Relaxed structures: amorphous SiO2/HfO2 with an oxide layer of 50% In and 50% Mg

Each slab has the added oxide between SiO2 below and HfO2 above. Learned potentials melted, quenched and relaxed it. DFT then relaxed only its middle, for up to 12 steps.

A slab (Hf24In4Mg4O106Si24), relaxed in r2SCAN:
162
Lattice="10.5 0 0 0 10.5 0 0 0 28" pbc="T T F"
O 8.038 7.598 5.004
O 9.515 9.741 5.027
O 1.297 8.131 5.09
O 1.614 5.299 5.207
O 1.598 0.231 5.254
O 8.597 4.931 5.39
O 2.584 2.646 5.504
O 6.602 9.758 5.483
Si 8.099 9.102 5.634
Si 0.568 9.525 5.587
Si 1.216 6.733 5.93
O 4.185 0.449 5.965
O 0.085 3.268 6.002
Si 1.607 3.85 6.012
Si 8.619 6.443 5.968
Si 2.69 1.112 6.087
O 10.165 6.702 6.37
Si 9.147 3.828 6.465
O 7.977 2.748 6.631
Si 5.559 10.349 6.623
O 8.351 9.051 7.246
O 0.426 9.484 7.214
O 7.773 6.522 7.341
O 2.138 6.81 7.265
O 6.371 1.012 7.37
O 2.039 4.202 7.53
O 2.243 1.185 7.656
O 9.152 0.88 7.831
Si 7.746 1.691 7.827
O 5.19 9.317 7.855
O 9.245 4.48 7.974
Si 9.56 9.828 8.001
Si 2.451 5.575 8.278
Si 8.066 5.465 8.521
O 4.051 5.562 8.524
O 6.657 4.666 8.601
Si 2.832 1.243 9.183
Si 5.482 5.626 9.218
O 6.021 7.186 9.28
Si 5.341 8.703 9.318
O 4.362 1.098 9.435
O 7.669 2.25 9.369
O 9.363 9.438 9.567
O 1.658 5.696 9.716
O 8.55 6.083 9.875
O 2.14 2.492 10.047
O 6.588 9.572 9.997
O 1.826 0.146 10.1
O 10.136 1.744 10.075
O 4.053 8.586 10.197
Si 8.655 1.997 10.647
Si 8.101 9.648 10.566
Si 1.059 1.503 10.773
O 5.532 5.387 10.839
Mg 5.421 1.18 11.037
Mg 7.316 6.762 11.056
Mg 2.476 9.014 11.1
O 8.094 0.595 11.287
Si 1.332 5.824 11.315
O 6.144 2.846 11.648
O 1.335 7.411 11.72
O 8.237 8.441 11.656
O 8.861 3.038 11.845
O 10.429 5.15 11.904
Si 6.08 4.354 12.006
O 2.601 5.173 12.14
O 0.909 1.392 12.339
O 7.561 5.159 12.302
O 4.59 0.27 12.473
Si 9.09 4.458 12.557
O 2.396 9.454 13.1
O 5.097 4.747 13.235
Si 8.522 8.684 13.306
O 9.524 9.93 13.432
Si 3.54 5.17 13.468
Si 3.693 10.363 13.688
O 9.36 7.392 13.796
In 1.332 7.783 13.826
O 7.001 8.647 13.822
Hf 0.625 0.487 14.094
O 9.128 4.356 14.192
O 3.643 6.664 14.184
O 2.784 1.104 14.336
O 2.909 4.186 14.584
O 4.516 9.482 14.842
O 0.8 6.25 15.017
Hf 5.667 7.64 14.973
O 10.133 1.798 15.067
Hf 9.299 6.113 15.397
O 7.136 6.317 15.409
O 0.867 9.34 15.375
Hf 3.084 2.513 15.828
Mg 2.44 5.777 15.944
O 4.858 1.575 16.101
Hf 8.904 2.908 16.129
O 7.194 3.898 16.622
O 6.913 8.614 16.578
In 5.641 10.201 16.606
O 9.82 4.61 16.748
O 4.691 7.267 16.701
O 2.017 1.25 16.822
O 7.427 1.201 16.82
O 4.591 4.187 16.922
O 9.576 7.411 17.039
O 2.014 4.1 17.066
O 2.1 7.406 17.162
Hf 0.621 8.777 17.25
In 6.051 5.697 17.25
Hf 5.924 2.628 17.474
O 9.611 2.381 17.97
O 4.304 9.685 18.111
Hf 8.006 8.142 18.249
O 9.545 9.71 18.207
Hf 0.396 4.07 18.411
Hf 3.515 7.834 18.469
In 2.907 0.761 18.593
Hf 8.395 0.851 18.65
O 4.249 2.448 18.684
Hf 3.339 4.285 18.683
O 7.185 6.408 18.798
O 4.314 6.01 18.887
O 1.791 9.367 18.906
O 7.062 9.732 19.038
O 7.003 2.329 19.116
O 1.639 2.694 19.14
O 1.529 5.601 19.081
O 2.998 0.772 20.699
O 8.249 0.771 20.703
O 2.996 4.272 20.701
O 8.248 4.271 20.705
O 2.999 7.772 20.698
O 8.25 7.77 20.703
O 0.47 0.771 20.892
O 5.721 0.772 20.896
O 0.468 4.272 20.896
O 5.718 4.27 20.895
O 0.469 7.772 20.895
O 5.722 7.771 20.894
Hf 1.584 2.523 21.182
Hf 6.836 2.522 21.188
Hf 1.584 6.023 21.182
Hf 6.835 6.02 21.186
Hf 1.586 9.522 21.18
Hf 6.837 9.521 21.185
Hf 4.248 0.77 22.285
Hf 9.501 0.77 22.286
Hf 4.247 4.269 22.286
Hf 9.498 4.271 22.289
Hf 4.249 7.77 22.282
Hf 9.499 7.771 22.288
O 0.146 2.52 22.709
O 2.953 2.523 22.657
O 5.395 2.521 22.712
O 8.205 2.523 22.663
O 0.146 6.022 22.71
O 2.952 6.026 22.656
O 5.393 6.019 22.708
O 8.203 6.023 22.662
O 0.147 9.522 22.708
O 2.954 9.525 22.655
O 5.395 9.52 22.708
O 8.204 9.524 22.66

A slab (Hf24In4Mg4O106Si24), relaxed in r2SCAN:
162
Lattice="10.5 0 0 0 10.5 0 0 0 29" pbc="T T F"
O 3.55 8.438 5.445
O 6.117 7.909 5.507
O 0.806 8.001 5.639
O 8.722 7.001 5.678
O 2.307 5.9 5.886
O 5.354 0.035 6.104
O 6.654 5.325 6.147
Si 2.321 7.546 6.067
Si 4.986 8.916 6.132
Si 7.18 6.887 6.237
O 6.625 2.439 6.509
Si 10.06 7.42 6.544
Si 6.469 0.862 7.029
O 7.717 10.283 6.973
O 0.992 3.598 7.08
Si 6.401 3.985 7.09
Si 1.484 5.181 7.135
O 0.138 6.085 7.304
O 9.618 8.591 7.595
O 4.889 4.062 7.66
O 7.299 7.582 7.723
O 2.421 7.739 7.682
O 4.834 8.659 7.738
Si 8.091 9.01 7.96
O 7.447 4.266 8.289
Si 1.266 2.675 8.415
O 2.571 5.163 8.361
O 0.709 1.144 8.527
Si 3.432 8.661 8.532
O 2.777 10.134 8.525
O 2.889 2.609 8.606
O 6.251 1.048 8.654
Si 3.678 4.028 8.726
Si 1.562 0.126 9.46
O 7.831 9.576 9.453
O 0.686 3.362 9.8
Si 7.615 4.887 9.773
O 8.899 5.868 9.871
Si 6.85 0.276 9.985
O 3.672 8.108 10.017
O 0.945 6.689 10.072
O 0.742 9.382 10.125
O 4.049 4.331 10.229
O 6.29 5.653 10.315
O 2.181 0.93 10.68
O 7.934 3.698 10.762
O 5.633 10.145 10.827
Si 10.14 6.067 10.867
Si 0.829 8.039 11
O 7.601 1.213 11.055
Si 5.048 5.102 11.218
Si 0.501 3.279 11.422
Si 3.668 7.828 11.588
O 9.797 2.286 11.845
Si 8.182 2.523 11.815
O 0.06 4.811 11.806
O 9.982 7.479 11.757
O 4.301 6.392 11.897
O 2.085 7.989 12.076
Si 2.529 1.281 12.208
O 5.405 3.956 12.245
O 1.833 2.813 12.315
O 4.136 1.13 12.39
Si 5.185 10.37 12.385
O 4.249 8.984 12.574
O 1.844 0.248 13.211
O 7.544 2.989 13.234
O 6.323 10.37 13.461
Si 6.071 3.674 13.72
Mg 2.593 8.998 13.937
O 6.022 5.139 14.402
O 5.303 2.527 14.515
O 10.276 2.535 14.641
Mg 0.684 0.814 14.681
Mg 1.415 3.579 14.928
O 9.525 10.077 14.993
O 3.544 7.778 15.195
In 7.437 10.2 15.18
O 1.348 9.291 15.399
In 4.551 6.029 15.54
O 3.074 4.501 15.656
O 2.125 1.74 15.841
Mg 8.463 6.664 16.012
O 7.165 8.269 15.952
O 7.695 1.524 16.143
In 4.036 2.66 16.068
Hf 9.133 3.13 16.131
O 0.364 4.747 16.137
Si 10.359 9.252 16.115
O 7.989 4.75 16.167
O 10.013 7.75 16.453
In 2.455 8.303 16.918
O 0.196 10.229 17.423
O 5.41 6.246 17.454
O 0.119 2.713 17.62
O 5.519 2.99 17.606
Hf 1.569 4.706 17.68
O 5.663 10.13 17.694
O 2.611 6.459 17.789
O 2.93 10.104 17.788
Hf 1.636 1.229 18.032
O 2.799 3.03 17.954
O 8.019 6.591 17.988
Hf 6.892 8.411 18.008
O 8.154 10.025 17.958
Hf 6.907 1.259 18.149
O 8.093 3.06 18.062
Hf 6.902 4.805 18.114
O 0.116 4.938 19.07
Hf 4.093 6.506 19.34
O 0.131 8.22 19.31
O 5.401 8.169 19.322
Hf 4.264 9.988 19.345
Hf 9.562 2.981 19.425
Hf 4.274 3.06 19.42
Hf 9.479 6.647 19.44
Hf 9.623 9.945 19.367
O 5.437 4.772 19.55
O 0.245 1.197 19.581
O 5.426 1.318 19.591
O 2.899 1.251 19.765
O 8.194 1.304 19.819
O 2.899 4.784 19.812
O 8.164 4.783 19.844
O 3.02 8.265 19.842
O 8.121 8.318 19.844
O 4.068 3.035 21.484
O 9.317 3.033 21.483
O 4.069 6.524 21.483
O 9.317 6.53 21.482
O 4.071 10.025 21.478
O 9.323 10.027 21.482
O 1.538 3.028 21.673
O 6.788 3.03 21.677
O 1.539 6.527 21.674
O 6.789 6.528 21.679
O 1.543 10.028 21.681
O 6.794 10.026 21.671
Hf 2.655 1.28 21.963
Hf 7.906 1.28 21.959
Hf 2.658 4.779 21.965
Hf 7.907 4.779 21.965
Hf 2.658 8.277 21.96
Hf 7.91 8.277 21.964
Hf 0.069 3.028 23.067
Hf 5.32 3.028 23.069
Hf 0.071 6.527 23.068
Hf 5.32 6.526 23.07
Hf 0.07 10.027 23.07
Hf 5.323 10.025 23.062
O 4.023 1.28 23.434
O 9.271 1.282 23.435
O 4.024 4.785 23.443
O 9.275 4.785 23.44
O 4.027 8.278 23.433
O 9.277 8.28 23.44
O 1.214 1.28 23.492
O 6.465 1.275 23.484
O 1.218 4.775 23.491
O 6.468 4.775 23.494
O 1.22 8.275 23.49
O 6.47 8.28 23.491

A slab (Hf24In4Mg4O106Si24), relaxed in r2SCAN:
162
Lattice="10.5 0 0 0 10.5 0 0 0 28" pbc="T T F"
O 10.174 3.996 5.043
O 0.719 6.55 5.111
O 10.313 9.225 5.203
O 7.575 3.194 5.345
O 9.475 1.37 5.434
O 2.319 4.42 5.421
O 6.128 1.006 5.521
O 4.923 3.544 5.695
Si 0.816 5 5.675
Si 9.132 2.937 5.751
Si 0.765 8.012 5.814
O 2.261 8.677 5.874
Si 6.217 2.586 6.022
O 4.152 6.164 5.963
Si 10.264 0.127 6.088
O 5.412 8.695 6.097
Si 3.755 4.588 6.194
O 3.888 0.28 6.274
O 1.303 0.606 6.304
Si 5.433 10.312 6.415
Si 2.505 10.096 6.677
Si 4.936 7.294 6.84
O 0.504 5.069 7.273
O 6.242 6.45 7.287
O 9.269 3.171 7.355
O 0.287 7.834 7.359
O 6.409 2.52 7.647
O 9.679 10.195 7.551
O 8.171 8.088 7.708
O 3.454 4.271 7.758
O 6.099 10.469 7.898
Si 9.75 4.507 8.14
O 4.032 7.667 8.144
Si 9.619 8.668 8.108
O 8.523 5.543 8.267
Si 7.463 6.754 8.28
O 2.544 9.824 8.269
Si 6.594 1.3 8.708
Si 3.773 3.215 9.079
Si 2.958 8.454 9.07
O 4.842 1.993 9.231
O 2.227 2.646 9.413
O 10.247 3.832 9.544
O 1.739 7.444 9.505
O 10.024 8.82 9.669
O 7.615 1.278 9.891
O 7.297 6.991 9.875
O 4.094 4.28 10.326
Si 1.013 3.154 10.376
Si 0.488 7.801 10.518
O 3.563 8.975 10.486
Mg 8.697 2.955 10.79
O 9.912 6.68 10.939
O 8.15 4.744 11.07
Si 8.263 6.303 11.074
O 0.226 2.093 11.329
O 1.64 4.374 11.26
Si 3.198 4.167 11.657
Mg 6.953 0.671 11.752
O 1.325 8.46 11.783
O 5.085 0.535 11.866
Si 2.879 8.992 11.961
O 3.274 2.6 12.209
O 7.718 2.335 12.315
O 7.67 7.047 12.393
O 2.618 0.072 12.535
Si 3.914 1.164 12.651
O 3.96 8.212 12.914
O 3.524 5 12.988
Mg 6.154 8.213 12.967
O 7.204 9.88 13.188
In 0.766 1.227 13.329
Si 8.079 2.494 13.846
O 9.329 1.416 14.125
O 1.227 3.074 14.146
O 9.923 9.021 14.076
O 5.693 6.532 14.159
O 4.106 1.536 14.252
O 8.352 4.061 14.291
In 7.804 6.258 14.344
O 9.949 6.352 14.305
Mg 3.131 3.378 14.358
Hf 3.777 6.573 14.358
O 1.858 7.734 14.443
O 6.943 1.807 14.741
Si 0.207 7.746 14.69
Hf 8.312 9.997 14.835
In 10.3 4.284 15.001
O 1.407 0.285 15.26
O 7.501 8.153 15.255
O 3.315 4.896 15.639
Hf 5.402 1.231 15.81
O 3.974 7.682 16.082
Hf 2.272 9.009 16.22
O 0.384 8.085 16.303
O 0.887 5.322 16.361
O 6.844 10.406 16.454
O 4.186 10.176 16.619
O 9.439 0.081 16.691
O 5.21 2.913 16.7
O 9.796 2.976 16.657
In 5.985 8.491 16.719
Hf 0.625 1.343 16.85
Si 2.23 4.524 16.84
O 2.047 2.924 16.932
O 9.007 6.426 17.134
O 5.962 6.667 17.688
O 1.85 0.044 17.814
Hf 0.441 6.769 17.975
O 2.299 7.972 17.997
O 2.428 5.413 18.181
Hf 8.383 0.001 18.372
O 7.476 1.851 18.448
Hf 4.014 6.688 18.427
O 7.436 8.728 18.429
Hf 5.844 3.228 18.518
Hf 9.081 3.332 18.484
O 7.436 4.518 18.499
Hf 7.861 6.709 18.612
Hf 3.638 10.322 18.619
O 10.056 1.458 18.887
O 4.776 1.407 18.988
O 10.143 5.002 19.021
O 9.986 8.16 19.027
O 4.656 8.593 18.992
O 4.828 4.875 19.066
O 3.507 3.202 20.64
O 8.758 3.204 20.645
O 3.498 6.688 20.643
O 8.748 6.688 20.645
O 3.506 10.192 20.642
O 8.758 10.191 20.643
O 0.781 3.193 20.835
O 6.032 3.197 20.837
O 0.775 6.69 20.839
O 6.024 6.696 20.844
O 0.782 10.188 20.831
O 6.028 10.193 20.838
Hf 4.917 1.446 21.126
Hf 10.168 1.44 21.125
Hf 4.911 4.944 21.13
Hf 10.158 4.94 21.13
Hf 4.911 8.443 21.13
Hf 10.163 8.439 21.127
Hf 2.249 3.193 22.223
Hf 7.5 3.196 22.227
Hf 2.244 6.688 22.227
Hf 7.495 6.693 22.23
Hf 2.248 10.189 22.223
Hf 7.498 10.193 22.224
O 1.1 1.439 22.65
O 3.539 1.445 22.591
O 8.791 1.445 22.591
O 3.535 4.942 22.601
O 8.785 4.944 22.606
O 3.536 8.441 22.598
O 8.788 8.441 22.596
O 6.351 1.444 22.653
O 1.094 4.94 22.656
O 6.344 4.944 22.659
O 1.097 8.441 22.655
O 6.346 8.448 22.66

A slab (Hf24In4Mg4O106Si24), relaxed in r2SCAN:
162
Lattice="10.5 0 0 0 10.5 0 0 0 29" pbc="T T F"
O 3.506 0.895 5.432
O 6.03 0.002 5.559
O 0.724 1.404 5.582
O 8.492 1.073 5.66
O 3.828 8.836 5.871
Si 4.524 10.298 6.095
Si 2.151 1.126 6.315
Si 9.848 1.529 6.439
O 1.508 7.546 6.432
Si 7.138 0.727 6.505
O 4.62 3.964 6.544
O 7.426 4.479 6.488
O 1.972 4.996 6.641
O 9.909 5.659 6.722
O 9.697 3.078 6.846
Si 2.565 8.672 6.915
O 1.912 10.171 7.037
O 6.497 2.115 7.075
Si 6.124 3.7 7.147
Si 0.924 6.165 7.106
O 2.488 2.455 7.211
Si 3.104 3.962 7.211
Si 8.919 4.444 7.194
O 4.598 0.019 7.733
O 7.571 10.186 7.688
O 9.974 0.565 7.753
O 3.237 8.404 8.39
Si 8.942 10.105 8.571
O 6.092 4.233 8.69
O 3.309 4.565 8.677
O 0.801 6.593 8.675
O 8.658 4.427 8.813
O 9.435 8.549 8.805
Si 4.135 9.627 9.018
Si 7.266 5.065 9.523
O 7 6.685 9.514
Si 0.045 7.681 9.599
O 5.502 8.939 9.636
O 8.507 0.353 9.964
O 1.041 8.847 10.079
Si 3.71 4.132 10.173
O 3.257 10.182 10.234
O 4.336 2.62 10.339
Si 6.528 7.962 10.489
O 4.651 5.376 10.605
O 10.035 6.886 10.883
Si 2.388 8.962 10.909
O 7.361 4.697 11.096
O 3.136 7.543 11.067
O 8.664 2.516 11.204
O 7.718 8.735 11.198
Si 7.957 1.07 11.309
O 2.584 4.138 11.391
O 6.287 1.366 11.572
Si 4.306 6.578 11.631
Si 4.792 1.98 11.776
O 5.655 7.407 11.777
Si 8.415 3.866 12.014
O 9.828 4.634 12.229
Si 10.159 6.224 12.356
O 2.012 9.436 12.391
O 3.769 0.967 12.543
O 8.462 0.499 12.737
O 4.66 3.326 12.804
Si 3.242 4.317 12.882
O 3.83 5.849 13.009
O 8.83 6.826 13.13
In 8.533 8.916 13.103
O 1.006 6.518 13.151
Si 2.539 0.213 13.322
O 7.757 3.652 13.499
O 1.201 1.003 13.68
Mg 1.654 8.128 14.08
O 2.455 3.916 14.184
Mg 5.903 3.694 14.325
Mg 7.634 1.184 14.517
O 10.308 9.004 14.47
O 7.249 9.721 14.602
O 2.962 9.781 14.579
In 8.18 5.534 14.668
O 6.184 5.487 14.952
Hf 0.329 0.337 15.405
O 6.117 2.119 15.413
In 1.443 5.16 15.421
O 9.94 5.512 15.628
O 9.18 1.419 15.803
O 7.993 7.471 15.783
O 1.746 7.201 15.885
Si 7.069 8.813 15.923
O 5.525 8.296 15.999
Mg 4.199 9.787 16.051
O 1.733 1.319 16.286
In 10.034 7.614 16.3
Hf 5.623 6.316 16.735
O 4.937 4.444 17.061
O 0.283 9.481 17.118
O 7.538 9.594 17.229
Hf 5.592 2.465 17.339
O 2.115 4.598 17.345
O 4.747 0.572 17.43
O 7.479 3.793 17.381
O 3.224 9.073 17.515
Hf 8.847 2.338 17.614
O 0.047 3.324 17.732
Hf 1.903 2.433 17.858
O 4.021 6.576 17.93
Hf 2.184 7.436 18.009
O 0.132 6.725 18.123
O 6.913 6.478 18.194
O 3.804 2.68 18.317
O 7.025 1.578 18.5
O 9.402 0.939 18.896
Hf 3.673 4.734 18.91
O 1.886 0.811 19.042
Hf 3.728 10.238 18.997
Hf 7.276 4.841 19.139
Hf 0.465 4.966 19.088
Hf 0.252 9.992 19.125
Hf 7.392 10.169 19.119
O 2.157 6.087 19.512
O 5.565 3.978 19.606
O 9.072 4.059 19.603
O 1.976 8.829 19.608
O 9.017 8.994 19.639
O 5.559 9.386 19.577
O 1.937 3.62 19.671
O 0.298 4.975 21.262
O 3.784 4.976 21.262
O 7.288 4.974 21.258
O 0.297 10.226 21.266
O 3.792 10.224 21.27
O 7.296 10.225 21.272
O 0.298 2.449 21.465
O 3.795 2.448 21.463
O 7.3 2.449 21.46
O 0.292 7.7 21.457
O 3.791 7.699 21.463
O 7.293 7.699 21.454
Hf 5.545 3.565 21.744
Hf 9.049 3.563 21.747
Hf 9.044 8.816 21.75
Hf 2.046 3.566 21.75
Hf 2.041 8.816 21.751
Hf 5.543 8.816 21.754
Hf 0.291 6.23 22.847
Hf 3.789 6.227 22.848
Hf 7.29 6.229 22.843
Hf 0.298 0.977 22.854
Hf 3.797 0.979 22.854
Hf 7.298 0.982 22.854
O 2.042 4.936 23.224
O 5.539 4.936 23.213
O 9.042 4.938 23.214
O 2.044 10.185 23.226
O 5.546 10.186 23.227
O 9.051 10.186 23.224
O 2.048 2.128 23.281
O 5.549 2.128 23.273
O 9.047 2.129 23.28
O 2.038 7.379 23.277
O 5.543 7.376 23.276
O 9.039 7.378 23.274

A slab (Hf24In4Mg4O106Si24), relaxed in r2SCAN:
162
Lattice="10.5 0 0 0 10.5 0 0 0 28" pbc="T T F"
O 4.682 3.587 5.076
O 3.889 1.062 5.16
O 7.399 4.626 5.188
O 5.248 6.187 5.153
O 4.439 8.883 5.25
O 2.062 2.992 5.513
O 0.279 1.008 5.593
Si 5.783 4.693 5.571
Si 3.622 2.554 5.799
O 9.86 3.636 5.764
O 8.658 9.953 5.849
O 9.553 6.292 5.922
Si 5.192 7.603 5.948
Si 4.602 10.347 5.957
O 6.201 0.14 6.125
Si 0.587 2.57 6.085
Si 8.778 4.847 6.088
O 6.732 8.081 6.225
O 0.325 8.695 6.359
Si 10.162 10.208 6.39
Si 7.301 9.563 6.628
Si 10.303 7.266 7.013
O 5.727 4.439 7.164
O 4.367 7.405 7.318
O 3.867 2.398 7.419
O 4.069 10.345 7.503
O 8.222 4.952 7.635
O 1.017 6.368 7.629
O 0.714 2.523 7.7
O 10.142 0.188 7.944
O 7.586 9.566 8.23
Si 6.739 4.906 8.321
O 9.318 7.638 8.258
Si 4.22 1.172 8.444
Si 10.347 1.604 8.711
Si 4.479 6.776 8.792
O 3.209 5.718 8.933
O 6.045 6.202 8.912
O 5.629 1.328 9.145
O 6.85 3.538 9.131
Si 1.573 5.978 9.122
Si 8.504 8.671 9.165
O 9.422 2.792 9.39
O 3.159 1.057 9.628
O 0.439 4.917 9.669
O 0.654 1.093 10.018
O 4.642 7.78 10.042
Si 6.546 2.271 10.103
O 1.624 7.13 10.267
Si 9.706 4.065 10.369
O 7.635 1.307 10.695
O 8.35 8.757 10.679
Si 2.073 1.357 10.779
O 8.295 4.839 10.755
O 2.171 2.978 11.114
O 5.904 3.248 11.308
O 5.943 5.876 11.629
Si 5.11 7.311 11.566
Si 6.891 4.542 11.681
Mg 7.071 10.26 11.718
Si 2.071 6.954 11.83
O 10.308 3.778 11.915
O 2.217 0.516 12.103
O 3.623 7.184 12.213
Si 1.443 3.822 12.272
O 1.892 5.391 12.286
O 6.07 8.387 12.264
O 1.071 7.935 12.595
O 5.648 0.691 12.812
O 7.429 4.008 13.084
O 7.985 9.926 13.396
Mg 5.931 2.531 13.538
In 7.608 7.897 13.697
O 1.796 3.351 13.761
Mg 9.178 4.112 13.783
In 2.449 0.425 14.112
Si 0.46 8.282 14.058
O 4.885 4.062 14.288
O 0.478 9.887 14.294
O 9.547 7.585 14.395
O 3.817 9.233 14.508
O 9.682 2.402 14.585
Mg 2.971 4.732 14.564
O 6.839 6.12 14.567
Hf 5.631 10.312 14.56
In 9.104 0.464 14.694
O 4.191 1.273 15.049
O 10.376 4.99 15.038
Si 5.476 5.369 15.009
O 4.121 6.309 14.992
O 6.935 1.494 15.107
O 1.464 7.507 15.116
O 6.651 8.652 15.385
Hf 0.629 3.132 15.729
O 1.79 1.522 15.807
Hf 3.396 7.939 15.995
O 1.97 4.774 16.388
Hf 0.341 6.416 16.514
O 5.811 5.174 16.617
In 7.027 7.01 16.74
O 8.723 0.299 16.758
O 2.561 9.739 16.796
O 5.456 0.028 16.857
Hf 3.509 1.165 17.031
O 8.88 5.972 17.008
Hf 6.962 1.46 17.107
O 4.855 7.829 17.403
O 10.381 3.339 17.547
O 10.347 8.299 17.541
O 5.144 2.461 17.551
O 2.127 7.247 17.581
O 7.547 3.147 17.991
O 2.549 2.514 18.138
O 7.405 8.316 18.29
Hf 9.013 9.586 18.322
Hf 5.624 4.208 18.394
Hf 2.045 4.323 18.401
Hf 8.974 4.517 18.404
Hf 1.696 9.06 18.413
Hf 5.576 9.332 18.459
O 0.32 5.493 18.847
O 7.192 0.279 18.887
O 3.833 5.114 18.869
O 3.744 10.388 18.896
O 0.281 10.457 18.933
O 7.16 5.459 18.967
O 2.001 4.165 20.549
O 5.5 4.164 20.548
O 2.011 9.415 20.545
O 5.512 9.414 20.549
O 9.006 9.416 20.545
O 8.995 4.166 20.551
O 2.004 1.444 20.738
O 5.505 1.442 20.745
O 9.004 1.446 20.742
O 2.005 6.693 20.743
O 5.507 6.694 20.745
O 9.006 6.694 20.744
Hf 0.254 0.331 21.024
Hf 3.754 0.33 21.029
Hf 7.255 0.33 21.032
Hf 0.254 5.58 21.031
Hf 3.755 5.58 21.029
Hf 7.254 5.579 21.033
Hf 2.001 2.915 22.132
Hf 5.501 2.918 22.134
Hf 9.001 2.916 22.135
Hf 2.008 8.168 22.131
Hf 5.509 8.167 22.135
Hf 9.008 8.167 22.132
O 0.247 4.212 22.505
O 3.75 4.215 22.506
O 7.245 4.212 22.509
O 0.257 9.463 22.498
O 3.759 9.466 22.506
O 7.26 9.463 22.508
O 0.253 1.769 22.555
O 3.749 1.772 22.554
O 7.253 1.769 22.559
O 0.258 7.021 22.559
O 3.756 7.024 22.554
O 7.259 7.02 22.56

A slab (Hf24In4Mg4O106Si24), relaxed in r2SCAN:
162
Lattice="10.5 0 0 0 10.5 0 0 0 29" pbc="T T F"
O 6.951 3.549 5.432
O 6.337 0.711 5.502
O 4.456 2.57 5.803
O 8.089 6.135 5.758
O 9.718 8.455 5.815
Si 6.037 2.273 5.944
O 7.079 8.586 5.984
O 1.895 8.942 5.966
O 0.237 0.528 6.109
O 2.039 2.406 6.439
Si 7.242 4.876 6.405
Si 8.378 7.651 6.35
Si 0.393 9.435 6.408
Si 6.135 9.835 6.424
O 3.613 6.975 6.494
O 4.548 9.423 6.474
O 5.799 5.492 6.798
Si 3.227 8.515 6.822
O 9.952 2.892 6.93
Si 0.662 1.818 7.015
Si 3.451 2.865 7.059
O 3.433 4.455 7.341
Si 4.321 5.8 7.364
O 6.229 2.314 7.542
O 8.01 4.345 7.749
O 8.595 7.397 7.938
O 6.647 10.227 7.921
O 0.296 9.447 8.021
Si 8.977 3.139 8.213
O 2.76 8.645 8.396
Si 6.831 1.205 8.542
O 3.767 2.085 8.476
O 0.946 1.65 8.626
O 8.358 1.677 8.644
O 4.397 6.359 8.861
Si 1.286 8.733 9.083
O 0.512 7.299 9.26
Si 9.361 7.276 9.379
O 9.801 3.467 9.572
O 5.922 1.332 9.89
Si 4.394 1.889 9.934
Si 0.629 2.607 9.871
O 1.839 3.614 9.999
O 8.765 8.572 10.185
O 9.095 6.005 10.356
Si 4.067 6.672 10.449
O 1.326 9.615 10.472
O 3.432 0.788 10.649
O 4.315 3.252 10.788
O 3.628 8.155 10.755
O 3.005 5.557 10.881
O 0.719 1.545 11.085
Si 1.947 0.45 11.163
Si 2.886 3.995 11.16
Si 8.162 8.663 11.685
O 5.184 6.475 11.762
O 6.598 9.078 11.809
Si 9.445 5.973 11.983
O 0.565 6.296 12.17
Mg 4.755 8.664 12.17
O 8.758 10.009 12.411
O 8.632 7.335 12.5
O 2.394 3.562 12.608
O 2.084 0.384 12.794
O 9.071 4.667 12.786
O 6.838 2.127 13.106
In 0.125 10.075 13.178
Si 4.718 5.956 13.273
Si 1.55 6.836 13.332
In 6.766 0.079 13.369
O 5.161 4.409 13.44
O 3.105 6.302 13.392
O 1.494 8.45 13.472
Mg 8.667 3.074 13.735
O 10.092 1.554 13.858
O 4.869 9.663 13.9
In 2.703 2.088 13.967
Si 5.82 3.047 14.077
O 5.405 6.889 14.409
O 4.634 2.089 14.579
O 0.896 6.399 14.78
O 10.001 9.375 15.096
O 7.275 9.475 15.109
O 6.953 3.466 15.16
O 1.615 3.017 15.539
Hf 5.073 8.519 15.491
Mg 1.36 8.71 15.488
Hf 0.072 1.528 15.757
O 9.508 3.392 15.823
O 1.709 0.224 15.89
Hf 0.575 4.822 15.869
Si 8.664 9.627 15.955
O 3.19 8.11 16.152
O 8.775 0.737 16.433
Hf 7.705 3.432 17.052
O 2.122 5.202 17.163
O 10.048 5.617 17.305
O 5.749 9.102 17.336
O 8.604 8.891 17.393
O 6.767 5.024 17.579
O 0.888 8.666 17.584
O 6.586 1.875 17.694
O 0.761 1.751 17.772
Hf 2.408 7.141 17.932
Hf 2.096 10.465 17.945
Mg 7.308 -0.001 18.021
In 2.37 3.295 18.092
O 3.478 1.367 18.301
O 4.216 6.69 18.537
O 9.017 3.428 18.739
O 4.201 3.771 18.822
O 3.212 9.01 18.799
Hf 5.583 5.269 19.131
Hf 9.898 8.785 19.076
Hf 5.246 1.961 19.192
Hf 10.028 5.391 19.248
Hf 5.135 8.593 19.173
O 8.903 0.138 19.274
Hf 10.025 1.785 19.357
O 1.185 6.782 19.549
O 9.072 7.064 19.509
O 0.965 0.009 19.647
O 6.028 10.494 19.63
O 0.988 3.575 19.689
O 6.445 3.496 19.813
O 6.353 7.076 19.763
O 5.13 1.773 21.35
O 10.381 1.773 21.343
O 10.381 5.274 21.345
O 5.132 8.772 21.35
O 10.382 8.772 21.345
O 5.131 5.272 21.351
O 2.409 1.768 21.545
O 7.657 1.768 21.546
O 2.409 5.268 21.544
O 7.657 5.269 21.545
O 2.41 8.768 21.542
O 7.659 8.767 21.546
Hf 1.297 0.018 21.829
Hf 6.546 0.017 21.834
Hf 1.296 3.518 21.828
Hf 6.545 3.518 21.834
Hf 1.296 7.018 21.828
Hf 6.545 7.018 21.834
Hf 3.881 1.766 22.935
Hf 9.134 1.767 22.929
Hf 3.881 5.267 22.934
Hf 9.133 5.268 22.93
Hf 3.881 8.766 22.933
Hf 9.134 8.766 22.932
O 5.177 0.02 23.306
O 10.428 0.021 23.302
O 5.177 3.52 23.308
O 10.428 3.519 23.3
O 5.177 7.021 23.308
O 10.429 7.02 23.302
O 2.736 0.017 23.357
O 7.989 0.017 23.357
O 2.736 3.519 23.356
O 7.988 3.518 23.356
O 2.735 7.018 23.355
O 7.988 7.017 23.358
